Relaxed surfaces of HfIrSn (P-62m)

Miller indices refer to the conventional cell with roughly a = 7.3 Å, c = 3.7 Å. A slab's termination, or an adsorbate's site, needn't be the most stable one. Unless it was free, the lattice is the bulk crystal's, which may come from another functional.

A (11-21) slab (12 Hf, 12 Ir and 12 Sn atoms), relaxed in r2SCAN with the first 18 atoms held:
36
Lattice="8.1834 0 0 -1.581 8.0292 0 0 0 24.0949" pbc="T T F"
Ir 1.674 2.036 10.099
Sn 6.569 7.989 10.189
Hf 4.631 5.632 10.647
Sn 4.251 2.509 10.703
Sn 1.641 4.655 10.703
Hf 7.29 2.838 11.123
Hf 1.377 7.701 11.123
Ir 5.766 0.377 11.398
Ir -0.744 5.73 11.398
Ir 3.348 4.071 12.697
Sn 1.641 1.995 12.787
Hf 6.305 7.668 13.246
Sn 5.925 4.545 13.302
Sn 3.315 6.691 13.302
Hf 4.631 1.707 13.722
Hf 0.78 4.874 13.722
Ir 7.439 2.412 13.996
Ir 0.93 7.765 13.996
Sn 4.971 6.045 7.459
Ir 0.026 0.032 7.675
Sn 2.761 0.616 7.823
Sn 0.071 2.828 7.823
Hf 3.128 3.804 8.243
Hf 5.743 0.915 8.588
Hf -0.212 5.812 8.588
Ir 5.871 3.858 9.005
Ir 2.652 6.505 9.005
Ir 5.026 6.112 15.293
Hf 1.487 1.808 15.673
Hf 6.383 3.655 16.069
Hf 2.353 6.968 16.069
Sn 6.715 0.643 16.173
Ir 4.191 1.637 16.221
Ir 0.797 4.429 16.221
Sn -0.667 6.713 16.173
Sn 3.422 4.161 16.34

A (11-21) slab (12 Hf, 12 Ir and 12 Sn atoms), relaxed in r2SCAN with the first 18 atoms held:
36
Lattice="8.1834 0 0 -1.581 8.0292 0 0 0 24.0949" pbc="T T F"
Sn 4.971 6.045 6.209
Ir 0.026 0.032 6.425
Sn 2.761 0.616 6.573
Sn 0.071 2.828 6.573
Hf 3.128 3.804 6.993
Hf 5.743 0.915 7.338
Hf -0.212 5.812 7.338
Ir 5.871 3.858 7.755
Ir 2.652 6.505 7.755
Ir 1.674 2.036 8.849
Sn 6.569 7.989 8.939
Hf 4.631 5.632 9.397
Sn 4.251 2.509 9.453
Sn 1.641 4.655 9.453
Hf 7.29 2.838 9.873
Hf 1.377 7.701 9.873
Ir 5.766 0.377 10.148
Ir -0.744 5.73 10.148
Sn 1.615 1.964 11.484
Ir 3.335 4.055 11.556
Sn 5.901 4.498 12.016
Sn 3.273 6.659 12.016
Hf 6.233 7.58 12.085
Hf 4.549 1.641 12.567
Ir 7.273 2.203 12.624
Hf 0.732 4.78 12.567
Ir 0.756 7.561 12.624
Ir 4.978 6.054 14.014
Hf 1.431 1.74 14.362
Hf 6.428 3.551 14.761
Hf 2.242 6.993 14.761
Sn 3.378 4.108 14.93
Sn 6.665 0.561 14.951
Sn -0.737 6.647 14.951
Ir 4.175 1.602 15.068
Ir 0.765 4.405 15.068

A (11-21) slab with F added as an adsorbate (1 F, 12 Hf, 12 Ir and 12 Sn atoms), relaxed in r2SCAN with the first 18 atoms held:
37
Lattice="8.1834 0 0 -1.581 8.0292 0 0 0 24.0949" pbc="T T F"
Sn 3.422 4.161 6.505
Ir 4.191 1.637 6.624
Ir 0.797 4.429 6.624
Sn 6.715 0.643 6.672
Sn -0.667 6.713 6.672
Hf 6.383 3.655 6.776
Hf 2.353 6.968 6.776
Hf 1.487 1.808 7.172
Ir 5.026 6.112 7.552
Ir 7.439 2.412 8.849
Ir 0.93 7.765 8.849
Hf 4.631 1.707 9.123
Hf 0.78 4.874 9.123
Sn 5.925 4.545 9.543
Sn 3.315 6.691 9.543
Hf 6.305 7.668 9.599
Sn 1.641 1.995 10.058
Ir 3.348 4.071 10.148
Ir 5.674 0.337 11.571
Ir -0.766 5.631 11.571
Hf 7.257 2.787 11.748
Hf 1.333 7.659 11.748
Hf 4.601 5.595 12.142
Sn 4.168 2.48 12.181
Sn 1.628 4.569 12.181
Sn 6.549 7.963 12.507
Ir 1.614 1.964 12.836
Ir 5.844 3.895 13.828
Ir 2.693 6.487 13.828
Hf 5.756 0.957 14.253
Hf -0.171 5.832 14.253
Hf 3.143 3.823 14.795
Ir 0.143 0.174 15.007
Sn 2.843 0.542 15.024
Sn -0.019 2.894 15.025
Sn 5.09 6.188 15.295
F 3.083 3.746 16.691

A (11-21) slab with F added as an adsorbate (1 F, 12 Hf, 12 Ir and 12 Sn atoms), relaxed in r2SCAN with the first 18 atoms held:
37
Lattice="8.1834 0 0 -1.581 8.0292 0 0 0 24.0949" pbc="T T F"
Sn 4.971 6.045 6.209
Ir 0.026 0.032 6.425
Sn 2.761 0.616 6.573
Sn 0.071 2.828 6.573
Hf 3.128 3.804 6.993
Hf 5.743 0.915 7.338
Hf -0.212 5.812 7.338
Ir 5.871 3.858 7.755
Ir 2.652 6.505 7.755
Ir 1.674 2.036 8.849
Sn 6.569 7.989 8.939
Hf 4.631 5.632 9.397
Sn 4.251 2.509 9.453
Sn 1.641 4.655 9.453
Hf 7.29 2.838 9.873
Hf 1.377 7.701 9.873
Ir 5.766 0.377 10.148
Ir -0.744 5.73 10.148
Sn 1.622 1.993 11.488
Ir 3.332 4.105 11.572
Sn 5.926 4.469 11.982
Sn 3.267 6.703 12.078
Hf 6.336 7.524 12.086
Hf 4.536 1.655 12.451
Ir 7.257 2.152 12.571
Hf 0.752 4.87 12.61
Ir 0.828 7.677 12.843
Ir 5.001 5.959 13.993
Hf 1.278 1.721 14.358
Hf 6.425 3.5 14.718
Sn 3.367 3.951 14.685
Sn 6.609 0.505 14.871
Ir 4.059 1.441 14.882
Sn -0.754 6.621 14.997
Ir 0.743 4.358 15.101
Hf 2.373 6.782 15.135
F 2.451 6.806 17.034

A (11-21) slab (12 Hf, 12 Ir and 12 Sn atoms), relaxed in r2SCAN with the first 18 atoms held:
36
Lattice="8.1834 0 0 -1.581 8.0292 0 0 0 24.0949" pbc="T T F"
Sn 3.422 4.161 6.505
Ir 4.191 1.637 6.624
Ir 0.797 4.429 6.624
Sn 6.715 0.643 6.672
Sn -0.667 6.713 6.672
Hf 6.383 3.655 6.776
Hf 2.353 6.968 6.776
Hf 1.487 1.808 7.172
Ir 5.026 6.112 7.552
Ir 7.439 2.412 8.849
Ir 0.93 7.765 8.849
Hf 4.631 1.707 9.123
Hf 0.78 4.874 9.123
Sn 5.925 4.545 9.543
Sn 3.315 6.691 9.543
Hf 6.305 7.668 9.599
Sn 1.641 1.995 10.058
Ir 3.348 4.071 10.148
Ir 5.679 0.316 11.595
Ir -0.788 5.633 11.595
Hf 7.245 2.758 11.75
Hf 1.307 7.641 11.751
Sn 4.169 2.46 12.158
Sn 1.608 4.566 12.158
Hf 4.596 5.588 12.169
Sn 6.542 7.955 12.565
Ir 1.605 1.952 12.782
Ir 5.844 3.837 13.84
Ir 2.637 6.476 13.841
Hf 5.732 0.906 14.283
Hf -0.217 5.799 14.283
Hf 3.117 3.791 14.623
Sn 2.767 0.59 15.043
Sn 0.044 2.828 15.043
Ir 0.036 0.043 15.096
Sn 4.978 6.052 15.366

A (11-21) slab (9 Hf, 9 Ir and 9 Sn atoms), relaxed in RPBE with the first 14 atoms held:
27
Lattice="8.2874 0 0 -1.6216 8.1272 0 0 0 21.5692" pbc="T T F"
Sn 4.977 6.068 6.159
Ir 6.645 8.102 6.396
Sn 2.738 0.555 6.557
Sn 0.009 2.794 6.557
Hf 3.108 3.79 7.015
Hf 5.771 0.832 7.371
Hf -0.313 5.822 7.371
Ir 5.859 3.863 7.712
Ir 2.642 6.502 7.712
Ir 1.681 2.05 8.878
Sn 6.623 8.075 8.97
Hf 4.666 5.689 9.432
Sn 4.289 2.527 9.489
Sn 1.638 4.701 9.489
Hf 7.371 2.844 9.836
Hf 1.347 7.786 9.836
Ir 5.797 0.325 10.141
Ir -0.816 5.748 10.141
Ir 3.405 4.151 11.547
Sn 1.676 2.044 11.874
Hf 6.356 7.75 11.89
Hf 4.7 1.63 12.266
Hf 0.679 4.928 12.266
Ir 7.309 2.295 12.365
Ir 0.82 7.617 12.365
Sn 5.913 4.661 12.468
Sn 3.414 6.711 12.468

A (11-21) slab with C added as an adsorbate (1 C, 9 Hf, 9 Ir and 9 Sn atoms), relaxed in RPBE with the first 14 atoms held:
28
Lattice="8.2874 0 0 -1.6216 8.1272 0 0 0 21.5692" pbc="T T F"
Sn 4.977 6.068 6.159
Ir 6.645 8.102 6.396
Sn 2.738 0.555 6.557
Sn 0.009 2.794 6.557
Hf 3.108 3.79 7.015
Hf 5.771 0.832 7.371
Hf -0.313 5.822 7.371
Ir 5.859 3.863 7.712
Ir 2.642 6.502 7.712
Ir 1.681 2.05 8.878
Sn 6.623 8.075 8.97
Hf 4.666 5.689 9.432
Sn 4.289 2.527 9.489
Sn 1.638 4.701 9.489
Hf 7.394 2.875 9.818
Hf 1.389 7.817 9.91
Ir -0.862 5.648 9.996
Ir 5.807 0.351 10.188
Ir 3.434 4.228 11.552
Sn 1.575 2.165 11.837
Hf 6.589 7.589 11.884
Hf 0.627 5.118 12.224
Ir 7.264 2.212 12.337
C 6.302 0.383 12.409
Hf 4.533 1.677 12.381
Sn 5.978 4.588 12.463
Ir 0.925 7.792 12.514
Sn 3.388 6.686 12.631

A (11-21) slab with C added as an adsorbate (1 C, 9 Hf, 9 Ir and 9 Sn atoms), relaxed in RPBE with the first 13 atoms held:
28
Lattice="8.2874 0 0 -1.6216 8.1272 0 0 0 21.5692" pbc="T T F"
Ir 7.343 2.345 6.638
Sn 5.936 4.706 6.578
Sn 3.454 6.742 6.578
Ir 0.863 7.66 6.638
Hf 4.726 1.679 6.777
Hf 0.722 4.963 6.777
Sn 1.701 2.074 7.195
Hf 6.39 7.791 7.166
Ir 3.43 4.182 7.524
Ir 5.825 0.366 8.878
Ir -0.781 5.784 8.878
Hf 7.363 2.859 9.155
Hf 1.363 7.78 9.155
Hf 4.655 5.728 9.546
Sn 4.269 2.571 9.555
Sn 1.65 4.638 9.592
Sn 8.266 0.016 10.101
Ir 1.699 2.016 10.179
Ir 5.888 3.89 11.315
Ir 2.517 6.414 11.48
Hf 5.623 0.688 11.622
Hf -0.45 5.884 11.713
Hf 3.13 3.532 12.137
C 1.395 4.848 12.332
Sn -0.056 2.807 12.388
Sn 2.609 0.493 12.553
Ir 6.478 8.122 12.699
Sn 4.898 6.011 12.884

A (11-21) slab with C added as an adsorbate (1 C, 9 Hf, 9 Ir and 9 Sn atoms), relaxed in RPBE with the first 13 atoms held:
28
Lattice="8.2874 0 0 -1.6216 8.1272 0 0 0 21.5692" pbc="T T F"
Ir 7.343 2.345 6.638
Sn 5.936 4.706 6.578
Sn 3.454 6.742 6.578
Ir 0.863 7.66 6.638
Hf 4.726 1.679 6.777
Hf 0.722 4.963 6.777
Sn 1.701 2.074 7.195
Hf 6.39 7.791 7.166
Ir 3.43 4.182 7.524
Ir 5.825 0.366 8.878
Ir -0.781 5.784 8.878
Hf 7.363 2.859 9.155
Hf 1.363 7.78 9.155
Hf 4.717 5.704 9.454
Sn 4.229 2.582 9.624
Sn 1.677 4.687 9.563
Sn -1.592 8.08 10.112
Ir 1.644 2.046 10.191
Ir 2.786 6.628 11.218
Ir 5.95 3.917 11.263
Hf 5.795 0.878 11.643
Hf -0.107 5.783 11.89
Hf 2.848 3.941 12.183
Sn 2.794 0.603 12.462
Sn -0.172 2.731 12.616
Ir 0.024 0.009 12.684
Sn 5.065 6.075 12.799
C 1.055 4.451 13.087

A (11-21) slab (9 Hf, 9 Ir and 9 Sn atoms), relaxed in RPBE with the first 14 atoms held:
27
Lattice="8.2874 0 0 -1.6216 8.1272 0 0 0 21.5692" pbc="T T F"
Sn 4.977 6.068 6.159
Ir 6.645 8.102 6.396
Sn 2.738 0.555 6.557
Sn 0.009 2.794 6.557
Hf 3.108 3.79 7.015
Hf 5.771 0.832 7.371
Hf -0.313 5.822 7.371
Ir 5.859 3.863 7.712
Ir 2.642 6.502 7.712
Ir 1.681 2.05 8.878
Sn 6.623 8.075 8.97
Hf 4.666 5.689 9.432
Sn 4.289 2.527 9.489
Sn 1.638 4.701 9.489
Hf 7.372 2.838 9.823
Hf 1.351 7.787 9.865
Ir -0.835 5.719 10.101
Ir 5.81 0.337 10.163
Ir 3.411 4.161 11.544
Sn 1.627 2.101 11.876
Hf 6.41 7.717 11.883
Hf 0.685 5.025 12.247
Hf 4.642 1.622 12.278
Ir 7.248 2.204 12.331
Ir 0.898 7.713 12.419
Sn 5.945 4.626 12.457
Sn 3.461 6.706 12.483

A (11-21) slab with O added as an adsorbate (9 Hf, 9 Ir, 1 O and 9 Sn atoms), relaxed in RPBE with the first 13 atoms held:
28
Lattice="8.2874 0 0 -1.6216 8.1272 0 0 0 21.5692" pbc="T T F"
Ir 7.343 2.345 6.638
Sn 5.936 4.706 6.578
Sn 3.454 6.742 6.578
Ir 0.863 7.66 6.638
Hf 4.726 1.679 6.777
Hf 0.722 4.963 6.777
Sn 1.701 2.074 7.195
Hf 6.39 7.791 7.166
Ir 3.43 4.182 7.524
Ir 5.825 0.366 8.878
Ir -0.781 5.784 8.878
Hf 7.363 2.859 9.155
Hf 1.363 7.78 9.155
Sn 1.678 4.689 9.523
Hf 4.737 5.684 9.461
Sn 4.222 2.583 9.631
Sn -1.6 8.091 10.127
Ir 1.635 2.088 10.253
Ir 2.766 6.599 11.199
Ir 5.999 3.893 11.283
Hf 5.716 0.823 11.625
Hf -0.055 5.78 11.848
Hf 2.857 4.014 12.14
Sn -0.175 2.559 12.428
Sn 2.848 0.599 12.553
Ir -1.408 7.996 12.703
Sn 5.086 6.078 12.764
O 1.079 4.419 13.024

A (11-21) slab (9 Hf, 9 Ir and 9 Sn atoms), relaxed in RPBE with the first 13 atoms held:
27
Lattice="8.2874 0 0 -1.6216 8.1272 0 0 0 21.5692" pbc="T T F"
Ir 7.343 2.345 6.638
Sn 5.936 4.706 6.578
Sn 3.454 6.742 6.578
Ir 0.863 7.66 6.638
Hf 4.726 1.679 6.777
Hf 0.722 4.963 6.777
Sn 1.701 2.074 7.195
Hf 6.39 7.791 7.166
Ir 3.43 4.182 7.524
Ir 5.825 0.366 8.878
Ir -0.781 5.784 8.878
Hf 7.363 2.859 9.155
Hf 1.363 7.78 9.155
Hf 4.682 5.705 9.503
Sn 4.248 2.554 9.565
Sn 1.673 4.666 9.566
Sn 8.285 0.001 10.082
Ir 1.672 2.04 10.156
Ir 5.877 3.895 11.309
Ir 2.669 6.525 11.309
Hf 5.793 0.895 11.68
Hf -0.256 5.861 11.678
Hf 3.15 3.845 12.043
Sn 2.776 0.585 12.503
Sn 0.037 2.84 12.495
Ir 0.013 0.027 12.647
Sn 5.022 6.12 12.842
